Relaxed structures from a DFT study of CpH adsorbed on N/Ti-terminated TiN(100)

They can include metastable forms and reference structures, such as a clean host or a free molecule. Learned potentials proposed many of the starting structures, and made any amorphous part.

A slab (C5H6N48Ti48), relaxed in rev-vdW-DF2 with the first 48 atoms held:
107
Lattice="10.7848 0 0 -4.148 9.9552 0 0 0 25" pbc="T T F"
N 0.01 0 6
Ti 2.084 0.415 6
N 4.158 0.83 6
Ti 6.232 1.244 6
N 8.306 1.659 6
Ti -0.405 2.074 6
N 1.669 2.489 6
Ti 3.743 2.904 6
N 5.817 3.318 6
Ti 7.891 3.733 6
N -0.82 4.148 6
Ti 1.254 4.563 6
N 3.328 4.978 6
Ti 5.402 5.392 6
N 7.476 5.807 6
Ti -1.234 6.222 6
N 0.84 6.637 6
Ti 2.914 7.052 6
N 4.988 7.466 6
Ti 7.062 7.881 6
N -1.649 8.296 6
Ti 0.425 8.711 6
N 2.499 9.126 6
Ti 4.573 9.54 6
Ti 0.01 0 8.115
N 2.084 0.415 8.115
Ti 4.158 0.83 8.115
N 6.232 1.244 8.115
Ti 8.306 1.659 8.115
N -0.405 2.074 8.115
Ti 1.669 2.489 8.115
N 3.743 2.904 8.115
Ti 5.817 3.318 8.115
N 7.891 3.733 8.115
Ti -0.82 4.148 8.115
N 1.254 4.563 8.115
Ti 3.328 4.978 8.115
N 5.402 5.392 8.115
Ti 7.476 5.807 8.115
N -1.234 6.222 8.115
Ti 0.84 6.637 8.115
N 2.914 7.052 8.115
Ti 4.988 7.466 8.115
N 7.062 7.881 8.115
Ti -1.649 8.296 8.115
N 0.425 8.711 8.115
Ti 2.499 9.126 8.115
N 4.573 9.54 8.115
N 0.012 0 10.24
Ti 2.096 0.405 10.234
N 4.158 0.83 10.247
Ti 6.222 1.243 10.23
N 8.304 1.659 10.241
Ti -0.404 2.073 10.217
N 1.67 2.486 10.24
Ti 3.745 2.895 10.23
N 5.817 3.318 10.245
Ti 7.891 3.733 10.22
N -0.82 4.15 10.242
Ti 1.255 4.564 10.218
N 3.328 4.975 10.243
Ti 5.4 5.393 10.221
N 7.476 5.808 10.245
Ti -1.237 6.233 10.231
N 0.839 6.638 10.238
Ti 2.913 7.051 10.222
N 4.99 7.467 10.243
Ti 7.071 7.884 10.23
N -1.649 8.296 10.246
Ti 0.414 8.717 10.226
N 2.497 9.126 10.238
Ti 4.573 9.54 10.218
Ti 0.004 0.002 12.228
Ti 8.306 1.66 12.234
Ti 1.665 2.493 12.228
Ti 5.816 3.319 12.239
Ti -0.821 4.147 12.234
Ti 3.327 4.978 12.237
Ti 7.475 5.807 12.238
Ti 0.841 6.631 12.226
Ti 4.987 7.467 12.237
Ti 2.505 9.126 12.226
Ti 4.163 0.821 12.279
Ti -1.641 8.296 12.283
N 2.069 0.426 12.354
N 6.24 1.246 12.39
N -0.406 2.075 12.388
N 3.742 2.907 12.397
N 7.891 3.734 12.389
N 1.254 4.562 12.388
N 5.402 5.392 12.389
N -1.233 6.213 12.389
N 2.913 7.052 12.395
N 7.057 7.881 12.397
N 0.43 8.707 12.351
N 4.573 9.541 12.388
H 1.268 8.033 14.755
H 2.986 1.489 15.016
H -2.746 9.245 14.996
C 3.346 0.462 15.08
C -1.659 9.227 15.065
C 4.64 0.076 15.243
C -0.885 8.118 15.215
H 5.507 0.731 15.32
H -1.233 7.088 15.28
C 0.542 8.54 15.417
H 0.861 8.294 16.45

A slab (C5H6N48Ti48), relaxed in rev-vdW-DF2 with the first 48 atoms held:
107
Lattice="10.7848 0 0 -4.148 9.9552 0 0 0 25" pbc="T T F"
N 0.01 0 6
Ti 2.084 0.415 6
N 4.158 0.83 6
Ti 6.232 1.244 6
N 8.306 1.659 6
Ti -0.405 2.074 6
N 1.669 2.489 6
Ti 3.743 2.904 6
N 5.817 3.318 6
Ti 7.891 3.733 6
N -0.82 4.148 6
Ti 1.254 4.563 6
N 3.328 4.978 6
Ti 5.402 5.392 6
N 7.476 5.807 6
Ti -1.234 6.222 6
N 0.84 6.637 6
Ti 2.914 7.052 6
N 4.988 7.466 6
Ti 7.062 7.881 6
N -1.649 8.296 6
Ti 0.425 8.711 6
N 2.499 9.126 6
Ti 4.573 9.54 6
Ti 0.01 0 8.115
N 2.084 0.415 8.115
Ti 4.158 0.83 8.115
N 6.232 1.244 8.115
Ti 8.306 1.659 8.115
N -0.405 2.074 8.115
Ti 1.669 2.489 8.115
N 3.743 2.904 8.115
Ti 5.817 3.318 8.115
N 7.891 3.733 8.115
Ti -0.82 4.148 8.115
N 1.254 4.563 8.115
Ti 3.328 4.978 8.115
N 5.402 5.392 8.115
Ti 7.476 5.807 8.115
N -1.234 6.222 8.115
Ti 0.84 6.637 8.115
N 2.914 7.052 8.115
Ti 4.988 7.466 8.115
N 7.062 7.881 8.115
Ti -1.649 8.296 8.115
N 0.425 8.711 8.115
Ti 2.499 9.126 8.115
N 4.573 9.54 8.115
N 0.009 -0.001 10.241
Ti 2.091 0.419 10.22
N 4.16 0.829 10.244
Ti 6.23 1.228 10.229
N 8.306 1.658 10.241
Ti -0.401 2.08 10.219
N 1.67 2.489 10.241
Ti 3.742 2.896 10.22
N 5.818 3.318 10.244
Ti 7.892 3.742 10.22
N -0.82 4.149 10.241
Ti 1.251 4.558 10.222
N 3.329 4.978 10.239
Ti 5.405 5.409 10.23
N 7.475 5.809 10.244
Ti -1.241 6.218 10.22
N 0.84 6.638 10.239
Ti 2.924 7.068 10.227
N 4.987 7.467 10.246
Ti 7.047 7.873 10.229
N -1.65 8.297 10.244
Ti 0.439 8.72 10.231
N 2.499 9.125 10.246
Ti 4.56 9.522 10.235
Ti 0.014 0.004 12.227
Ti 4.158 0.832 12.24
Ti 8.309 1.665 12.227
Ti 1.67 2.49 12.236
Ti 5.818 3.319 12.235
Ti -0.819 4.149 12.236
Ti 3.328 4.972 12.225
Ti 7.478 5.808 12.24
Ti 0.834 6.635 12.225
Ti -1.65 8.297 12.235
Ti 4.978 7.462 12.282
Ti 2.498 9.116 12.284
N 2.083 0.416 12.388
N 6.233 1.25 12.396
N -0.405 2.075 12.389
N 3.744 2.904 12.389
N 7.892 3.733 12.389
N 1.255 4.565 12.395
N 5.403 5.383 12.39
N -1.235 6.223 12.389
N 2.909 7.045 12.351
N 7.065 7.885 12.397
N 0.414 8.708 12.389
N 4.584 9.557 12.354
H 2.29 6.171 14.753
H 7.525 0.264 14.994
H 5.625 8.705 15.013
C 4.611 8.313 15.075
C 3.395 9.132 15.062
C 4.267 7.007 15.237
C 2.311 8.323 15.215
H 4.948 6.161 15.316
H 1.27 8.638 15.28
C 2.778 6.91 15.414
H 2.546 6.583 16.448

A slab (C5H6N48Ti48), relaxed in rev-vdW-DF2 with the first 48 atoms held:
107
Lattice="10.7848 0 0 -4.148 9.9552 0 0 0 25" pbc="T T F"
N 0.01 0 6
Ti 2.084 0.415 6
N 4.158 0.83 6
Ti 6.232 1.244 6
N 8.306 1.659 6
Ti -0.405 2.074 6
N 1.669 2.489 6
Ti 3.743 2.904 6
N 5.817 3.318 6
Ti 7.891 3.733 6
N -0.82 4.148 6
Ti 1.254 4.563 6
N 3.328 4.978 6
Ti 5.402 5.392 6
N 7.476 5.807 6
Ti -1.234 6.222 6
N 0.84 6.637 6
Ti 2.914 7.052 6
N 4.988 7.466 6
Ti 7.062 7.881 6
N -1.649 8.296 6
Ti 0.425 8.711 6
N 2.499 9.126 6
Ti 4.573 9.54 6
Ti 0.01 0 8.115
N 2.084 0.415 8.115
Ti 4.158 0.83 8.115
N 6.232 1.244 8.115
Ti 8.306 1.659 8.115
N -0.405 2.074 8.115
Ti 1.669 2.489 8.115
N 3.743 2.904 8.115
Ti 5.817 3.318 8.115
N 7.891 3.733 8.115
Ti -0.82 4.148 8.115
N 1.254 4.563 8.115
Ti 3.328 4.978 8.115
N 5.402 5.392 8.115
Ti 7.476 5.807 8.115
N -1.234 6.222 8.115
Ti 0.84 6.637 8.115
N 2.914 7.052 8.115
Ti 4.988 7.466 8.115
N 7.062 7.881 8.115
Ti -1.649 8.296 8.115
N 0.425 8.711 8.115
Ti 2.499 9.126 8.115
N 4.573 9.54 8.115
Ti 2.083 0.416 10.221
N 4.158 0.83 10.245
Ti 6.23 1.254 10.23
N 8.306 1.661 10.238
Ti -0.405 2.075 10.222
N 1.672 2.49 10.243
Ti 3.752 2.906 10.23
N 5.818 3.318 10.247
Ti 7.882 3.741 10.225
N -0.821 4.148 10.238
Ti 1.255 4.562 10.218
N 3.331 4.978 10.24
Ti 5.417 5.385 10.234
N 7.477 5.807 10.246
Ti -1.245 6.22 10.231
N 0.838 6.637 10.241
Ti 2.915 7.051 10.217
N 4.989 7.464 10.24
Ti 7.063 7.872 10.23
N -1.649 8.296 10.245
Ti 0.425 8.711 10.221
N 2.499 9.128 10.242
Ti 4.574 9.54 10.218
N -4.138 9.953 10.243
Ti 0.01 0.001 12.237
Ti 4.158 0.831 12.239
Ti 8.309 1.654 12.226
Ti 1.669 2.49 12.237
Ti -0.813 4.149 12.225
Ti 3.324 4.979 12.228
Ti 0.84 6.638 12.234
Ti 4.984 7.471 12.228
Ti -1.649 8.297 12.238
Ti 2.499 9.125 12.234
Ti 5.829 3.317 12.279
N 7.898 3.73 12.349
Ti 7.482 5.799 12.284
N 2.085 0.415 12.389
N 6.234 1.237 12.39
N -0.405 2.074 12.395
N 3.74 2.904 12.397
N 1.255 4.564 12.388
N 5.387 5.402 12.355
N -1.224 6.225 12.388
N 2.913 7.053 12.388
N 7.061 7.885 12.397
N 0.425 8.711 12.389
N 4.573 9.54 12.388
H 8.864 3.206 14.751
H 4.793 4.177 15.028
H 6.234 6.471 14.986
C 5.88 4.23 15.087
C 6.659 5.471 15.059
C 7.979 5.173 15.203
H 6.446 2.128 15.338
C 6.725 3.177 15.253
H -1.982 5.883 15.259
C 8.126 3.693 15.414
H 8.481 3.497 16.446

A slab (C5H6N48Ti48), relaxed in rev-vdW-DF2 with the first 48 atoms held:
107
Lattice="10.7848 0 0 -4.148 9.9552 0 0 0 25" pbc="T T F"
N 0.01 0 6
Ti 2.084 0.415 6
N 4.158 0.83 6
Ti 6.232 1.244 6
N 8.306 1.659 6
Ti -0.405 2.074 6
N 1.669 2.489 6
Ti 3.743 2.904 6
N 5.817 3.318 6
Ti 7.891 3.733 6
N -0.82 4.148 6
Ti 1.254 4.563 6
N 3.328 4.978 6
Ti 5.402 5.392 6
N 7.476 5.807 6
Ti -1.234 6.222 6
N 0.84 6.637 6
Ti 2.914 7.052 6
N 4.988 7.466 6
Ti 7.062 7.881 6
N -1.649 8.296 6
Ti 0.425 8.711 6
N 2.499 9.126 6
Ti 4.573 9.54 6
Ti 0.01 0 8.115
N 2.084 0.415 8.115
Ti 4.158 0.83 8.115
N 6.232 1.244 8.115
Ti 8.306 1.659 8.115
N -0.405 2.074 8.115
Ti 1.669 2.489 8.115
N 3.743 2.904 8.115
Ti 5.817 3.318 8.115
N 7.891 3.733 8.115
Ti -0.82 4.148 8.115
N 1.254 4.563 8.115
Ti 3.328 4.978 8.115
N 5.402 5.392 8.115
Ti 7.476 5.807 8.115
N -1.234 6.222 8.115
Ti 0.84 6.637 8.115
N 2.914 7.052 8.115
Ti 4.988 7.466 8.115
N 7.062 7.881 8.115
Ti -1.649 8.296 8.115
N 0.425 8.711 8.115
Ti 2.499 9.126 8.115
N 4.573 9.54 8.115
N 0.012 0 10.242
Ti 2.095 0.416 10.231
N 4.158 0.83 10.247
Ti 6.219 1.253 10.234
N 8.304 1.659 10.24
Ti -0.405 2.075 10.218
N 1.671 2.489 10.238
Ti 3.753 2.897 10.226
N 5.817 3.318 10.247
Ti 7.882 3.731 10.23
N -0.822 4.147 10.243
Ti 1.255 4.562 10.222
N 3.329 4.976 10.238
Ti 5.405 5.382 10.231
N 7.477 5.807 10.245
Ti -1.233 6.221 10.221
N 0.84 6.639 10.243
Ti 2.913 7.051 10.218
N 4.988 7.464 10.242
Ti 7.061 7.881 10.221
N -1.649 8.296 10.245
Ti 0.423 8.72 10.23
N 2.498 9.128 10.24
Ti 4.572 9.541 10.217
Ti 8.312 1.657 12.228
Ti 1.663 2.489 12.226
Ti -0.819 4.147 12.237
Ti 3.326 4.983 12.226
Ti 7.478 5.807 12.239
Ti 0.84 6.636 12.237
Ti 4.988 7.467 12.234
Ti -1.648 8.295 12.238
Ti 2.503 9.121 12.228
Ti -4.138 9.954 12.234
Ti 4.154 0.837 12.282
Ti 5.808 3.319 12.281
N 2.075 0.413 12.389
N 6.247 1.234 12.354
N -0.405 2.073 12.388
N 3.738 2.907 12.351
N 7.895 3.733 12.397
N 1.255 4.562 12.395
N 5.401 5.401 12.389
N -1.235 6.222 12.389
N 2.914 7.052 12.388
N 7.062 7.881 12.389
N 0.426 8.707 12.397
N 4.574 9.54 12.388
H 2.832 3.474 14.754
H 5.412 0.173 15.003
H 6.891 2.443 15.011
C 5.004 1.181 15.07
C 5.804 2.409 15.076
C 3.691 1.503 15.225
C 4.978 3.478 15.235
H 2.856 0.807 15.293
H 5.276 4.523 15.308
C 3.571 2.987 15.417
H 3.23 3.204 16.45

A slab (C5H6N48Ti48), relaxed in rev-vdW-DF2 with the first 48 atoms held:
107
Lattice="10.7848 0 0 -4.148 9.9552 0 0 0 25" pbc="T T F"
N 0.01 0 6
Ti 2.084 0.415 6
N 4.158 0.83 6
Ti 6.232 1.244 6
N 8.306 1.659 6
Ti -0.405 2.074 6
N 1.669 2.489 6
Ti 3.743 2.904 6
N 5.817 3.318 6
Ti 7.891 3.733 6
N -0.82 4.148 6
Ti 1.254 4.563 6
N 3.328 4.978 6
Ti 5.402 5.392 6
N 7.476 5.807 6
Ti -1.234 6.222 6
N 0.84 6.637 6
Ti 2.914 7.052 6
N 4.988 7.466 6
Ti 7.062 7.881 6
N -1.649 8.296 6
Ti 0.425 8.711 6
N 2.499 9.126 6
Ti 4.573 9.54 6
Ti 0.01 0 8.115
N 2.084 0.415 8.115
Ti 4.158 0.83 8.115
N 6.232 1.244 8.115
Ti 8.306 1.659 8.115
N -0.405 2.074 8.115
Ti 1.669 2.489 8.115
N 3.743 2.904 8.115
Ti 5.817 3.318 8.115
N 7.891 3.733 8.115
Ti -0.82 4.148 8.115
N 1.254 4.563 8.115
Ti 3.328 4.978 8.115
N 5.402 5.392 8.115
Ti 7.476 5.807 8.115
N -1.234 6.222 8.115
Ti 0.84 6.637 8.115
N 2.914 7.052 8.115
Ti 4.988 7.466 8.115
N 7.062 7.881 8.115
Ti -1.649 8.296 8.115
N 0.425 8.711 8.115
Ti 2.499 9.126 8.115
N 4.573 9.54 8.115
N 0.009 0.004 10.245
Ti 2.082 0.411 10.233
Ti 6.228 1.282 10.209
Ti -0.421 2.066 10.224
N 1.673 2.49 10.245
Ti 3.789 2.912 10.215
Ti 7.845 3.716 10.218
N -0.826 4.147 10.245
Ti 1.267 4.571 10.22
N 3.334 4.972 10.246
Ti 5.408 5.34 10.228
N 7.476 5.808 10.248
Ti -1.23 6.231 10.227
N 0.841 6.638 10.241
Ti 2.912 7.04 10.214
N 4.989 7.46 10.249
Ti 7.063 7.896 10.225
N -1.65 8.299 10.249
Ti 0.419 8.708 10.228
N 2.498 9.129 10.24
Ti 4.576 9.557 10.22
N 4.156 0.828 10.256
N 8.302 1.661 10.253
N 5.817 3.315 10.267
Ti 0.002 0.009 12.242
Ti 1.652 2.488 12.226
Ti -0.808 4.16 12.226
Ti 3.363 4.963 12.237
Ti 7.45 5.784 12.237
Ti 0.847 6.633 12.235
Ti 4.986 7.48 12.232
Ti -1.647 8.3 12.246
Ti 2.498 9.112 12.223
Ti 4.174 0.857 12.283
N 6.243 1.189 12.261
Ti 8.279 1.678 12.277
N 3.721 2.917 12.296
N 7.901 3.757 12.304
N 2.083 0.425 12.399
N -0.411 2.086 12.394
N 1.254 4.56 12.385
N 5.402 5.406 12.359
N -1.235 6.22 12.389
N 2.921 7.046 12.383
N 7.058 7.88 12.388
N 0.428 8.709 12.392
N 4.57 9.537 12.388
Ti 5.835 3.192 12.806
H 6.399 0.421 14.623
C 4.891 2.027 14.731
C 7.13 2.497 14.771
H 3.916 1.54 14.859
H 8.216 2.435 14.908
C 5.038 3.442 14.941
C 6.425 3.729 14.961
H 4.237 4.165 15.092
H 6.866 4.713 15.12
C 6.191 1.369 15.154
H 6.22 1.132 16.244
